Relaxed point defects in Cd2GeSiAs4 (I-4)

Each is one defect in a periodic cell, named by the atoms that it adds and removes. Nearby atoms may have rearranged, and its site needn't be the most stable one. Unless it was free, the lattice is the bulk crystal's, which may come from another functional.

Na in place of one Cd atom (As24Cd11Ge6NaSi6, charge +1), relaxed in r2SCAN:
48
Lattice="2.9755 -8.9266 -5.5558 2.9755 8.9266 -5.5558 8.9266 -2.9755 5.5558" pbc="T T T"
Cd 5.922 -3.02 -8.271
Si 8.902 -0.059 -8.001
As 4.547 1.33 -7.108
As 4.426 -4.717 -6.842
As 7.395 -1.353 -6.816
Cd 3.05 2.956 -5.674
Ge 6.121 -5.992 -5.598
Ge 5.87 0.047 -5.529
Cd 2.899 -3.046 -5.371
Cd 8.894 -3.024 -5.426
Ge 11.849 0.04 -5.436
As 5.203 -8.132 -4.556
As 7.259 1.549 -4.173
As 4.632 4.461 -4.15
As 10.6 -1.559 -4.077
As 4.651 -1.505 -4.106
As 7.204 -4.472 -4.009
As 13.149 -4.455 -4.043
Na 3.358 -6.246 -3.306
Si 6.011 3.037 -2.866
Cd 2.974 0.043 -2.79
Cd 8.936 0.053 -2.787
Si 11.809 2.979 -2.832
Cd 8.952 -5.928 -2.682
Si 11.904 -2.97 -2.688
Si 5.921 -2.934 -2.729
Cd 9.115 5.899 -2.633
As 4.363 -4.217 -1.568
As 1.345 -1.644 -1.519
As 4.624 1.712 -1.508
As 10.427 -10.103 -1.38
As 7.454 -1.683 -1.428
As 10.418 1.729 -1.395
As 7.375 4.344 -1.426
As 7.392 -7.596 -1.308
As 10.487 -4.272 -1.32
Cd 5.807 -5.819 -0.093
Ge 2.841 -2.973 -0.125
Ge 8.954 -2.949 0.016
Cd 6.103 0.057 -0.036
Ge 8.907 3.016 0.005
Cd 11.724 5.86 -0.045
As 3.917 -1.078 1.163
As 7.6 -4.487 1.335
As 10.244 -1.395 1.403
As 7.655 1.508 1.49
As 10.165 -7.48 1.614
Si 8.975 0.021 2.791

Na in place of one Cd atom (As24Cd11Ge6NaSi6, charge +3), relaxed in r2SCAN:
48
Lattice="2.9755 -8.9266 -5.5558 2.9755 8.9266 -5.5558 8.9266 -2.9755 5.5558" pbc="T T T"
Cd 5.902 -3.033 -8.268
Si 8.911 -0.075 -7.964
As 4.528 1.364 -7.121
As 4.428 -4.741 -6.844
As 7.366 -1.352 -6.817
Ge 6.107 -6.014 -5.584
Cd 14.708 -3.053 -5.553
Cd 3.029 2.931 -5.644
Ge 5.805 5.973 -5.613
Cd 2.95 -3.004 -5.486
Ge 5.887 0.062 -5.508
Cd 8.874 -3.01 -5.421
Ge 11.896 0.007 -5.411
As 5.215 -8.143 -4.52
As 10.593 -1.552 -4.072
As 4.626 -1.489 -4.131
As 7.239 1.571 -4.143
As 4.604 4.452 -4.144
As 7.185 -4.458 -4.02
As 13.151 -4.462 -4.035
Na 3.368 -6.241 -3.315
Cd 2.978 0.043 -2.775
Cd 8.951 0.048 -2.785
Si 11.807 2.998 -2.752
Si 5.982 3.055 -2.831
Cd 8.916 -5.96 -2.72
Si 11.915 -2.984 -2.681
Si 5.903 -2.948 -2.713
Cd 9.102 5.886 -2.618
As 4.332 -4.212 -1.514
As 1.363 -1.621 -1.483
As 4.616 1.701 -1.488
As 10.449 -10.122 -1.371
As 10.422 -4.264 -1.365
As 7.434 -1.67 -1.433
As 10.397 1.722 -1.365
As 7.359 4.358 -1.407
As 7.413 -7.606 -1.29
Cd 5.827 -5.876 -0.068
Ge 8.955 -2.943 0.038
Cd 6.096 0.062 -0.017
Ge 8.888 3.032 0.02
As 3.928 -1.075 1.196
As 7.597 -4.492 1.325
As 10.233 -1.402 1.424
As 10.17 -7.351 1.531
As 7.656 1.51 1.49
Si 8.962 0.026 2.79

Na in place of one Cd atom (As24Cd11Ge6NaSi6, charge +2, atomic moments summing to 0.5 μB), relaxed in r2SCAN:
48
Lattice="2.9755 -8.9266 -5.5558 2.9755 8.9266 -5.5558 8.9266 -2.9755 5.5558" pbc="T T T"
Cd 5.916 -3.026 -8.274
Si 8.915 -0.073 -7.985
As 4.535 1.353 -7.122
As 4.433 -4.733 -6.851
As 7.387 -1.355 -6.821
Cd 3.043 2.942 -5.656
Ge 6.118 -6.005 -5.595
Ge 5.808 5.967 -5.648
Cd 2.947 -3.013 -5.45
Ge 5.886 0.06 -5.535
Cd 8.883 -3.026 -5.431
Ge 11.866 0.008 -5.429
As 5.211 -8.136 -4.536
As 7.252 1.556 -4.162
As 10.592 -1.567 -4.073
As 4.645 -1.49 -4.124
As 4.621 4.457 -4.148
As 7.197 -4.471 -4.014
As 13.153 -4.459 -4.042
Na 3.365 -6.234 -3.329
Si 5.999 3.044 -2.854
Cd 2.978 0.043 -2.79
Cd 8.944 0.046 -2.79
Si 11.801 2.987 -2.783
Cd 8.938 -5.947 -2.707
Si 11.912 -2.98 -2.686
Si 5.917 -2.937 -2.733
Cd 9.122 5.88 -2.62
As 4.347 -4.207 -1.547
As 1.356 -1.632 -1.506
As 4.621 1.706 -1.504
As 10.445 -10.116 -1.377
As 7.445 -1.68 -1.432
As 10.409 1.715 -1.377
As 7.371 4.345 -1.42
As 7.406 -7.601 -1.301
As 10.452 -4.27 -1.347
Cd 5.815 -5.854 -0.085
Ge 8.954 -2.946 0.023
Cd 6.104 0.064 -0.036
Ge 8.902 3.021 0.012
Cd 11.736 5.869 -0.017
As 3.924 -1.071 1.17
As 7.602 -4.499 1.321
As 10.24 -1.403 1.41
As 10.164 -7.397 1.544
As 7.657 1.505 1.487
Si 8.971 0.02 2.785

Na in place of one Cd atom (As48Cd23Ge12NaSi12, charge -1), relaxed in r2SCAN:
96
Lattice="8.9266 8.9266 5.5558 8.9266 -8.9266 -5.5558 -5.9511 5.9511 -11.1115" pbc="T T T"
Cd 2.993 -2.939 -16.601
As 4.744 -1.54 -15.215
Na 2.973 0 -13.889
As 4.52 1.771 -12.566
As 4.514 -4.26 -12.539
As -1.453 1.709 -12.537
Cd 0.029 -0.029 -11.173
Cd 5.91 0.025 -11.163
Cd 5.951 -5.948 -11.11
Ge -2.975 2.976 -11.119
Ge 2.996 2.999 -11.144
Ge 8.931 2.981 -11.105
Cd -0.001 5.944 -11.114
Cd 5.96 5.946 -11.094
As 7.641 -4.491 -9.679
As 4.242 -1.466 -9.721
As 1.712 1.444 -9.738
As 7.635 1.436 -9.713
As -1.654 4.446 -9.687
As 4.232 4.517 -9.689
As 10.189 4.501 -9.678
As 1.683 7.414 -9.688
As 7.64 7.402 -9.676
Si 2.971 -0.008 -8.362
Cd 5.914 2.95 -8.371
Si -2.933 5.915 -8.361
Cd 5.935 -2.96 -8.336
Si 8.913 0.002 -8.329
Cd 0.04 2.937 -8.347
Cd 11.901 2.987 -8.333
Si 8.885 5.917 -8.297
Si 2.97 5.968 -8.328
Cd -0.017 8.928 -8.323
Cd 5.955 8.935 -8.327
As 1.517 -1.277 -6.994
As 7.478 -1.291 -6.961
As 4.41 1.275 -6.997
As 10.382 1.279 -6.987
As 7.412 4.621 -6.988
As 1.525 4.672 -6.976
As -1.526 7.22 -6.975
As 4.421 7.242 -6.972
As 10.36 7.16 -7.009
As 1.524 10.622 -6.973
As 7.482 -7.202 -6.933
Ge -0.001 0.001 -5.56
Ge 5.933 0.004 -5.567
Ge 11.904 -0.001 -5.558
Cd 2.975 2.974 -5.555
Cd 8.922 2.973 -5.566
Ge 5.937 5.944 -5.559
Ge 11.868 5.926 -5.576
Ge -0.004 5.951 -5.554
Ge 5.926 -5.912 -5.538
Cd 8.894 -3.01 -5.493
Cd 2.967 8.927 -5.541
As 7.23 7.484 -4.161
As 7.151 -4.405 -4.097
As 4.605 -1.462 -4.134
As 10.637 -1.524 -4.139
As 1.257 1.544 -4.13
As 7.225 1.521 -4.147
As 13.181 1.521 -4.133
As 4.663 4.43 -4.124
As 10.616 4.406 -4.134
As 1.273 7.469 -4.12
As 4.669 10.386 -4.136
Si 5.899 -2.929 -2.813
Cd 8.929 -0.007 -2.79
Cd 14.921 0.047 -2.765
Si -0.005 2.997 -2.751
Si 5.96 2.976 -2.782
Si 11.886 2.962 -2.775
Cd 2.965 5.946 -2.751
Cd 8.922 5.957 -2.803
Si 5.953 8.926 -2.788
Si 11.944 -2.926 -2.743
Cd 2.937 0.041 -2.748
As 7.388 -1.684 -1.447
As 13.413 -1.643 -1.424
As 4.515 1.706 -1.42
As 10.445 1.678 -1.413
As 1.457 4.257 -1.387
As 7.41 4.264 -1.433
As 13.334 4.252 -1.44
As 4.509 7.649 -1.421
As 7.405 10.207 -1.428
Ge 2.993 2.953 0.022
Ge 8.923 2.976 -0.003
Cd 5.952 5.948 0.009
Cd 11.896 5.954 -0.01
As 4.257 4.515 1.435
As 10.201 4.502 1.422
As 7.648 7.41 1.423
Si 8.929 5.958 2.788
As 10.358 7.248 4.156

Na in place of one Cd atom (As48Cd23Ge12NaSi12, atomic moments summing to 0.5 μB), relaxed in r2SCAN:
96
Lattice="8.9266 8.9266 5.5558 8.9266 -8.9266 -5.5558 -5.9511 5.9511 -11.1115" pbc="T T T"
Cd 3.002 -2.941 -16.598
As 4.754 -1.549 -15.2
Na 2.934 0.029 -13.954
As 4.521 1.759 -12.564
As 4.519 -4.268 -12.534
As -1.448 1.702 -12.523
Cd 0.03 -0.03 -11.155
Cd 5.903 0.007 -11.167
Cd 5.956 -5.954 -11.1
Ge -2.97 2.975 -11.099
Ge 2.988 2.988 -11.141
Ge 8.926 2.986 -11.102
Cd 0.005 5.944 -11.104
Cd 5.953 5.953 -11.093
As 7.64 -4.49 -9.665
As 4.247 -1.47 -9.713
As 1.71 1.441 -9.729
As 7.624 1.441 -9.724
As -1.634 4.442 -9.678
As 4.239 4.511 -9.69
As 10.192 4.512 -9.677
As 1.683 7.409 -9.675
As 7.633 7.409 -9.667
Si 2.974 -0.011 -8.352
Cd 5.915 2.941 -8.37
Cd 5.935 -2.97 -8.323
Si 8.904 0.011 -8.33
Cd 0.051 2.93 -8.319
Cd 11.9 2.989 -8.338
Si -2.921 5.904 -8.346
Si 8.878 5.919 -8.296
Si 2.969 5.959 -8.32
Cd -0.012 8.928 -8.307
Cd 5.951 8.936 -8.308
As 1.526 -1.28 -6.979
As 7.465 -1.281 -6.958
As 4.409 1.279 -6.99
As 10.374 1.291 -6.983
As 7.406 4.625 -6.981
As 1.534 4.668 -6.955
As -1.519 7.214 -6.961
As 4.417 7.236 -6.962
As 10.361 7.166 -7.007
As 1.528 10.628 -6.96
As 7.48 -7.206 -6.917
Ge 5.916 0 -5.551
Ge 11.9 0.004 -5.56
Cd 8.9 2.976 -5.564
Ge 11.879 5.922 -5.578
Cd 8.92 -2.985 -5.523
Ge 0.004 -0.004 -5.542
Cd 2.982 2.967 -5.541
Ge 0.008 5.948 -5.532
Ge 5.933 5.944 -5.545
Cd 2.967 8.928 -5.534
As 7.24 7.477 -4.151
As 7.128 -4.354 -4.144
As 10.627 -1.513 -4.133
As 4.577 -1.448 -4.118
As 1.262 1.545 -4.12
As 7.219 1.513 -4.14
As 13.18 1.52 -4.131
As 4.661 4.426 -4.112
As 10.602 4.413 -4.142
As 1.281 7.471 -4.104
As 4.674 10.38 -4.127
Si 5.878 -2.92 -2.804
Cd 8.911 -0.009 -2.778
Cd 14.918 0.046 -2.764
Si 5.96 2.976 -2.769
Si 11.874 2.959 -2.786
Cd 8.928 5.954 -2.786
Si 5.959 8.924 -2.776
Si 11.941 -2.924 -2.744
Cd 2.924 0.061 -2.721
Si -0.009 2.991 -2.743
Cd 2.974 5.944 -2.741
As 7.382 -1.691 -1.442
As 13.401 -1.637 -1.413
As 4.519 1.704 -1.402
As 10.438 1.678 -1.412
As 1.461 4.244 -1.379
As 13.322 4.25 -1.446
As 7.413 4.259 -1.419
As 4.512 7.645 -1.411
As 7.412 10.2 -1.412
Ge 3.003 2.956 0.042
Ge 8.925 2.972 0.014
Ge 14.839 3.009 0.02
Cd 5.96 5.947 0.018
Cd 11.903 5.942 0
As 4.264 4.516 1.448
As 10.209 4.498 1.435
As 7.654 7.407 1.439
Si 8.938 5.958 2.803
As 10.369 7.247 4.174

Ag in place of one Cd atom (AgAs24Cd11Ge6Si6, charge -3), relaxed in r2SCAN:
48
Lattice="2.9755 -8.9266 -5.5558 2.9755 8.9266 -5.5558 8.9266 -2.9755 5.5558" pbc="T T T"
Ag 5.906 0.13 -11.013
Cd 6.031 -2.818 -8.283
Cd 6.01 2.755 -8.34
As 7.594 -1.04 -7.139
As 4.446 -4.568 -6.966
As 4.37 1.249 -6.919
Cd 8.849 -2.876 -5.788
Ge 5.972 5.868 -5.601
Ge 5.98 -5.866 -5.537
Ge 5.686 -0.412 -5.518
Cd 8.871 2.726 -5.512
Cd 3.048 -2.957 -5.347
As 4.807 -7.535 -4.236
As 7.229 -4.281 -4.153
As 10.573 -1.54 -4.231
As 7.019 1.36 -4.204
As 13.19 -4.342 -4.138
As 4.65 4.434 -4.112
As 4.373 -1.495 -3.593
Si 6.194 -9.014 -3.009
Cd 8.885 0.023 -2.915
Cd 8.931 -5.824 -2.777
Si 11.864 -2.931 -2.785
Si 5.943 2.933 -2.84
Si 11.904 2.886 -2.752
Si 5.845 -3.016 -2.68
Cd 2.632 0.061 -2.332
As 7.484 -7.649 -1.525
As 7.513 -1.794 -1.49
As 7.388 4.266 -1.481
As 10.499 -10.223 -1.426
As 4.512 -4.44 -1.373
As 10.367 1.648 -1.435
As 4.481 1.752 -1.406
As 10.524 -4.273 -1.346
As 1.222 -1.813 -1.167
Cd 6.13 0.042 -0.228
Ge 8.949 -8.941 -0.054
Ge 8.944 -3.035 0.046
Cd 11.883 0.002 -0.006
Ge 8.932 3.046 -0.006
As 4.475 -1.484 1.138
As 7.628 -4.624 1.412
As 7.621 1.52 1.403
As 10.231 -7.501 1.469
As 10.187 -1.432 1.487
Cd 5.994 -2.969 2.719
Si 8.9 0.072 2.789

Ag in place of one Cd atom (AgAs48Cd23Ge12Si12, charge -1), relaxed in r2SCAN:
96
Lattice="8.9266 8.9266 5.5558 8.9266 -8.9266 -5.5558 -5.9511 5.9511 -11.1115" pbc="T T T"
As 4.641 -1.572 -15.303
Cd 2.999 -0.032 -13.927
As 4.503 -4.251 -12.538
As -1.447 1.695 -12.528
As 4.493 1.692 -12.544
Cd 5.947 -5.945 -11.11
Cd 5.948 -0.003 -11.119
Ge 2.976 2.974 -11.118
Ge 8.933 2.99 -11.09
Cd -0.019 5.948 -11.109
Cd 5.966 5.949 -11.109
Ag 11.896 5.946 -11.106
As 7.651 -4.494 -9.695
As 4.248 -1.451 -9.693
As 7.639 1.448 -9.695
As 1.689 1.456 -9.692
As -1.713 4.497 -9.689
As 4.253 4.501 -9.692
As 10.225 4.545 -9.74
As 1.687 7.404 -9.696
As 7.655 7.409 -9.693
Cd 11.88 3.016 -8.372
Cd 5.95 -2.976 -8.338
Si 2.973 0.004 -8.332
Si 8.922 0.006 -8.329
Cd -0.01 2.986 -8.336
Cd 5.955 2.977 -8.332
Si 8.934 5.933 -8.348
Si -2.988 5.978 -8.347
Si 2.974 5.957 -8.334
Cd 0 8.942 -8.328
Cd 5.958 8.93 -8.342
As 1.524 -1.278 -6.97
As 7.476 -1.283 -6.971
As 4.426 1.284 -6.976
As 10.389 1.29 -6.994
As 1.526 4.674 -6.974
As 7.473 4.675 -6.973
As -1.52 7.237 -6.987
As 4.423 7.241 -6.98
As 10.377 7.23 -6.992
As 1.521 10.633 -6.972
As 7.523 -7.258 -6.921
Ge 5.962 -5.96 -5.581
Cd 8.926 -2.991 -5.551
Ge 5.944 -0.005 -5.551
Ge 11.899 0.006 -5.556
Cd 8.926 2.971 -5.563
Ge -0.002 5.962 -5.558
Ge 5.942 5.951 -5.559
Ge 11.898 5.953 -5.567
Cd 8.929 8.915 -5.563
Ge 5.934 11.915 -5.58
Ge -0.001 0.002 -5.545
Cd 2.964 2.971 -5.543
Cd 2.972 8.941 -5.549
As 7.225 -4.439 -4.134
As 4.661 -1.514 -4.118
As 10.622 -1.526 -4.138
As 1.269 1.528 -4.12
As 7.223 1.526 -4.135
As 13.184 1.519 -4.126
As 4.663 4.433 -4.13
As 10.617 4.431 -4.14
As 1.279 7.478 -4.128
As 7.221 7.474 -4.134
As 4.672 10.391 -4.133
Si 5.953 -2.98 -2.781
Si 11.909 -2.969 -2.77
Cd 8.926 -0.001 -2.781
Si -0.025 2.972 -2.757
Si 5.943 2.977 -2.772
Si 11.903 2.983 -2.781
Cd 2.967 5.953 -2.76
Cd 8.923 5.955 -2.776
Si 5.948 8.936 -2.777
Cd 2.934 -0.02 -2.737
Cd 14.911 0.029 -2.741
As 7.4 -1.693 -1.424
As 13.367 -1.692 -1.426
As 4.489 1.697 -1.421
As 10.455 1.692 -1.424
As 1.455 4.248 -1.42
As 7.4 4.257 -1.422
As 13.347 4.264 -1.422
As 4.504 7.65 -1.415
As 7.405 10.208 -1.421
Ge 2.964 2.962 0.022
Ge 8.927 2.972 -0.004
Cd 11.9 5.95 0.014
Cd 5.957 5.958 0.016
As 4.251 4.506 1.419
As 10.196 4.496 1.423
As 7.65 7.406 1.433
Si 8.946 5.963 2.797
As 10.328 7.26 4.185

Ag in place of one Cd atom (AgAs48Cd23Ge12Si12, atomic moments summing to 0.6 μB), relaxed in r2SCAN:
96
Lattice="8.9266 8.9266 5.5558 8.9266 -8.9266 -5.5558 -5.9511 5.9511 -11.1115" pbc="T T T"
As 4.66 -1.551 -15.328
Cd 2.993 -0.036 -13.928
As 4.502 1.683 -12.553
As 4.505 -4.255 -12.541
As -1.442 1.686 -12.527
Ge 2.978 -2.975 -11.122
Cd 5.945 -0.004 -11.115
Ge -2.965 2.97 -11.113
Ge 2.977 2.962 -11.121
Ge 8.92 2.963 -11.107
Cd -0.001 5.949 -11.11
Cd 5.957 5.942 -11.112
Ag 11.899 5.951 -11.104
As 10.219 4.528 -9.768
As 7.639 -4.506 -9.685
As 4.251 -1.451 -9.689
As 1.694 1.448 -9.692
As 7.633 1.448 -9.686
As -1.688 4.49 -9.687
As 4.254 4.489 -9.695
As 1.698 7.401 -9.692
As 7.638 7.41 -9.692
Cd 11.893 3.017 -8.373
Si 8.937 5.944 -8.361
Si -2.983 5.958 -8.361
Cd 5.956 -2.967 -8.334
Si 2.974 0.001 -8.327
Si 8.922 0.004 -8.327
Cd 0.006 2.974 -8.328
Cd 5.949 2.978 -8.327
Si 2.977 5.946 -8.332
Cd 0.005 8.922 -8.33
Cd 5.951 8.926 -8.326
As 1.525 -1.279 -6.966
As 7.474 -1.278 -6.961
As 4.426 1.282 -6.974
As 10.394 1.294 -6.997
As 1.528 4.667 -6.967
As 7.488 4.668 -6.985
As -1.531 7.233 -6.988
As 4.428 7.228 -6.976
As 10.383 7.229 -6.996
As 1.521 10.612 -6.967
As 7.508 -7.242 -6.891
Ge 5.941 -5.942 -5.555
Ge 11.915 0.006 -5.557
Cd 8.932 2.97 -5.561
Ge -0.008 5.946 -5.556
Ge 5.958 5.949 -5.562
Cd 8.936 8.91 -5.558
Cd 8.924 -2.978 -5.542
Ge 0.002 0.002 -5.54
Ge 5.939 0.001 -5.542
Cd 2.974 2.97 -5.54
Cd 2.982 8.925 -5.541
As 7.227 -4.429 -4.125
As 4.655 -1.521 -4.112
As 10.625 -1.514 -4.137
As 1.274 1.528 -4.114
As 7.232 1.525 -4.134
As 13.199 1.523 -4.112
As 4.679 4.428 -4.135
As 10.623 4.429 -4.143
As 1.269 7.475 -4.131
As 7.234 7.47 -4.134
As 4.677 10.382 -4.125
Si 5.95 -2.976 -2.769
Si 11.908 -2.972 -2.785
Cd 8.929 0.007 -2.77
Si 5.961 2.98 -2.772
Si 11.905 2.984 -2.773
Cd 2.98 5.958 -2.783
Cd 8.933 5.953 -2.774
Si 5.961 8.928 -2.773
Cd 2.94 -0.011 -2.735
Cd 14.916 0.014 -2.734
Si -0.01 2.974 -2.744
As 7.407 -1.697 -1.423
As 13.361 -1.699 -1.428
As 4.507 1.694 -1.427
As 10.458 1.701 -1.413
As 1.461 4.27 -1.421
As 7.412 4.26 -1.417
As 13.352 4.273 -1.423
As 4.51 7.644 -1.417
As 7.411 10.207 -1.416
Ge 2.986 2.981 -0.005
Ge 8.931 2.982 0.009
Cd 5.964 5.955 0.012
Cd 11.897 5.951 0.014
Cd 5.948 11.901 -0.002
As 4.263 4.5 1.423
As 10.204 4.507 1.444
As 7.651 7.405 1.441
Si 8.933 5.963 2.817
As 10.351 7.251 4.217

Sb in place of one Si atom (As24Cd12Ge6SbSi5, charge -1), relaxed in r2SCAN:
48
Lattice="2.9755 -8.9266 -5.5558 2.9755 8.9266 -5.5558 8.9266 -2.9755 5.5558" pbc="T T T"
Cd 5.97 -0.062 -10.975
Cd 6.036 -3.293 -8.297
Si 8.883 -0.083 -8.286
Cd 5.743 3.089 -8.077
As 7.477 -1.481 -7.024
As 4.353 1.2 -6.899
As 4.295 -4.625 -6.831
Ge 6.035 -0.085 -5.662
Ge 11.939 -0.055 -5.56
Cd 8.867 -3.152 -5.534
Ge 5.584 -6.041 -5.276
As 7.723 1.41 -4.783
As 4.763 4.302 -4.255
As 10.663 -1.645 -4.187
As 7.037 -4.421 -4.075
As 4.647 -1.343 -4.071
As 13.26 -4.577 -4.026
As 4.415 -7.517 -3.75
Cd 8.962 -0.042 -2.951
Cd 8.966 -5.833 -2.929
Sb 6.245 2.547 -2.919
Si 11.937 -3.053 -2.791
Si 5.911 -2.844 -2.773
Cd 3.001 0.16 -2.557
As 7.618 -7.785 -1.644
As 10.434 1.682 -1.507
As 10.524 -10.256 -1.357
As 4.509 -4.169 -1.43
As 10.378 -4.195 -1.427
As 1.441 -1.673 -1.418
As 7.359 -1.528 -1.422
As 7.551 4.299 -1.403
As 4.244 1.957 -1.142
Cd 6.344 -5.815 -0.473
Cd 5.759 0.126 -0.056
Ge 2.965 -2.966 0
Ge 8.908 -2.827 -0.008
Cd 11.825 0.007 -0.013
Ge 8.992 2.953 0.003
Cd 11.865 -5.785 0.059
As 10.197 -7.369 1.416
As 7.645 -4.431 1.357
As 4.227 -1.451 1.425
As 7.622 1.449 1.364
As 10.203 -1.392 1.506
Si 8.91 -5.91 2.742
Cd 5.996 -2.903 2.765
Si 8.88 0.056 2.828

Sb in place of one Si atom (As48Cd24Ge12SbSi11, charge +1), relaxed in r2SCAN:
96
Lattice="8.9266 8.9266 5.5558 8.9266 -8.9266 -5.5558 -5.9511 5.9511 -11.1115" pbc="T T T"
As 4.668 -1.528 -15.258
Cd 2.98 -0.001 -13.917
As 4.51 -4.307 -12.575
As -1.471 1.702 -12.559
As 4.491 1.702 -12.562
Cd 6.019 0.043 -11.206
Ge 2.99 3.027 -11.171
Ge 8.918 2.97 -11.119
Cd -0.007 5.946 -11.109
Cd 5.947 5.937 -11.099
As 4.394 -1.571 -9.855
As 1.557 1.556 -9.857
As 7.657 -4.526 -9.701
As 7.648 1.444 -9.695
As -1.713 4.498 -9.709
As 4.25 4.481 -9.682
As 10.196 4.487 -9.701
As 1.695 7.385 -9.696
As 7.641 7.399 -9.693
Cd 11.89 2.944 -8.372
Cd 6.002 3.009 -8.36
Si -2.983 5.945 -8.35
Cd 5.991 -3.032 -8.307
Sb 2.972 -0.008 -8.333
Si 8.926 -0.007 -8.333
Cd -0.038 3.02 -8.307
Si 2.976 5.943 -8.331
Si 8.929 5.947 -8.348
Cd 0.013 8.923 -8.35
Cd 5.937 8.903 -8.335
As 7.471 -7.236 -6.965
As 7.472 -1.29 -6.98
As 10.377 1.276 -6.986
As 1.527 4.665 -6.97
As 7.497 4.677 -6.968
As -1.502 7.205 -7.014
As 4.424 7.215 -6.973
As 10.401 7.215 -7.012
As 1.517 10.605 -6.963
As 4.536 1.413 -6.823
Cd 8.925 -2.986 -5.556
Ge 11.9 0.002 -5.562
Cd 8.94 2.97 -5.558
Ge -0.003 5.94 -5.556
Ge 5.945 5.935 -5.558
Ge 11.896 5.881 -5.62
Cd 2.97 8.908 -5.553
Cd 8.862 8.859 -5.647
Ge 5.941 11.891 -5.56
Cd 2.972 14.867 -5.553
Ge 6.012 -0.016 -5.505
Cd 2.92 3.028 -5.458
As 10.624 -1.527 -4.151
As 7.224 -4.431 -4.138
As 4.68 -1.513 -4.118
As 1.263 1.494 -4.104
As 7.259 1.535 -4.109
As 13.176 1.521 -4.137
As 4.68 4.441 -4.101
As 10.622 4.432 -4.129
As 1.269 7.464 -4.134
As 7.221 7.463 -4.14
As 4.677 10.356 -4.15
Si 5.958 -2.979 -2.778
Si 11.906 -2.972 -2.793
Cd 8.967 0.013 -2.779
Si -0.002 2.968 -2.76
Si 5.947 2.965 -2.76
Si 11.906 2.974 -2.777
Cd 8.87 5.904 -2.801
Cd 2.965 5.963 -2.759
Si 5.95 8.92 -2.776
Cd 2.973 -0.012 -2.75
Cd 14.847 0.01 -2.744
As 7.402 -1.662 -1.457
As 13.338 -1.705 -1.416
As 4.493 1.688 -1.414
As 10.469 1.699 -1.406
As 7.39 4.235 -1.404
As 13.358 4.247 -1.42
As 1.454 4.252 -1.423
As 4.503 7.646 -1.414
As 7.413 10.198 -1.431
As 10.337 7.5 -1.259
Ge 2.973 2.973 -0.002
Ge 8.923 2.959 0.002
Ge 14.875 2.967 0.005
Cd 5.937 5.938 0.002
Cd 5.953 11.883 0
Cd 11.948 5.873 0.089
Ge 8.859 8.923 0.061
As 4.25 4.486 1.422
As 10.175 4.474 1.447
As 7.598 7.387 1.461
Si 8.91 5.943 2.798
As 10.37 7.22 4.137

Sb in place of one Si atom (As48Cd24Ge12SbSi11, atomic moments summing to 0.6 μB), relaxed in r2SCAN:
96
Lattice="8.9266 8.9266 5.5558 8.9266 -8.9266 -5.5558 -5.9511 5.9511 -11.1115" pbc="T T T"
As 4.663 -1.525 -15.24
Cd 2.968 -0.004 -13.892
As 4.507 -4.351 -12.609
As -1.491 1.717 -12.591
As 4.471 1.712 -12.552
Cd 6.006 0.024 -11.219
Ge 2.943 3.051 -11.186
Ge 8.9 2.959 -11.103
Cd -0.013 5.934 -11.111
Cd 5.926 5.938 -11.063
Cd 11.89 5.941 -11.085
As 4.43 -1.614 -9.88
As 1.523 1.6 -9.898
As 7.66 -4.536 -9.681
As 7.63 1.429 -9.689
As -1.716 4.489 -9.709
As 4.23 4.477 -9.676
As 10.18 4.48 -9.691
As 1.683 7.375 -9.69
As 7.647 7.396 -9.682
Cd 11.88 2.918 -8.394
Si -2.985 5.93 -8.352
Cd 5.984 -3.034 -8.307
Sb 2.947 -0.029 -8.33
Si 8.914 -0.016 -8.319
Cd -0.033 3.008 -8.315
Cd 5.991 3 -8.344
Si 2.959 5.93 -8.319
Si 8.934 5.952 -8.33
Cd 0.015 8.923 -8.345
Cd 5.923 8.881 -8.328
As 7.459 -1.286 -6.961
As 10.366 1.277 -6.979
As 7.49 4.68 -6.972
As -1.495 7.188 -7.023
As 4.414 7.201 -6.964
As 10.414 7.199 -6.992
As 7.467 -7.23 -6.942
As 1.524 4.643 -6.948
As 1.509 10.598 -6.937
As 4.561 1.427 -6.803
Cd 8.86 8.89 -5.669
Ge 11.903 0.007 -5.557
Ge 11.943 5.856 -5.623
Ge 5.937 11.883 -5.559
Cd 8.912 -2.985 -5.548
Ge 6.017 0.027 -5.491
Cd 8.939 2.989 -5.55
Ge -0.006 5.927 -5.547
Ge 5.942 5.927 -5.546
Cd 2.963 8.891 -5.543
Cd 2.947 3.004 -5.446
As 10.626 -1.525 -4.151
As 7.231 7.465 -4.151
As 4.68 10.333 -4.155
As 7.222 -4.428 -4.12
As 4.68 -1.5 -4.134
As 1.251 1.475 -4.105
As 13.173 1.528 -4.122
As 7.274 1.557 -4.082
As 4.676 4.448 -4.069
As 10.624 4.442 -4.124
As 1.26 7.454 -4.118
Si 5.95 -2.954 -2.787
Si 11.892 -2.974 -2.78
Cd 2.966 -0.022 -2.754
Cd 8.993 0.044 -2.791
Si 0.003 2.951 -2.755
Si 11.903 2.986 -2.764
Cd 8.862 5.911 -2.781
Si 5.96 8.911 -2.771
Cd 14.812 0.021 -2.693
Si 5.939 2.964 -2.74
Cd 2.957 5.961 -2.735
As 7.406 -1.622 -1.499
As 13.311 -1.707 -1.387
As 4.48 1.677 -1.405
As 10.479 1.71 -1.384
As 1.441 4.244 -1.405
As 7.378 4.233 -1.395
As 13.349 4.258 -1.398
As 4.506 7.645 -1.406
As 7.419 10.182 -1.416
As 10.278 7.445 -1.19
Ge 2.969 2.969 0.011
Ge 8.911 2.96 0.013
Ge 14.87 2.979 0.021
Cd 5.944 5.937 0.015
Cd 5.964 11.873 0.003
Cd 11.918 5.866 0.123
Ge 8.831 8.872 0.097
As 4.244 4.489 1.433
As 10.151 4.456 1.487
As 7.547 7.386 1.53
Si 8.892 5.941 2.825
As 10.359 7.223 4.156
